Relaxed structures: Fm-3m Pt(111) on Fm-3m Ir(111)

1 cell of Pt(111) on 1 of Ir(111), with [01-1] along [10-1]; the film is strained by −2.6% and −2.6% in the plane and +3.7% along its normal. The learned potential PET-MAD placed the film on the substrate, for up to three pairs of terminations. DFT then relaxed up to 6 Å on each side of the interface, with the rest of the substrate held and the rest of the film rigid, and the same atoms of each slab alone.

The strained slab of Fm-3m Pt(111) alone (Pt6), relaxed in r2SCAN+rVV10:
6
Lattice="2.71 0 0 -1.355 2.347 0 0 0 25.6" pbc="T T F"
Pt 0.105 0.041 6.896
Pt 1.796 1.021 9.277
Pt 0.982 2.115 11.638
Pt 1.421 0.803 14.005
Pt 0.068 1.584 16.345
Pt 0.065 0.019 18.727
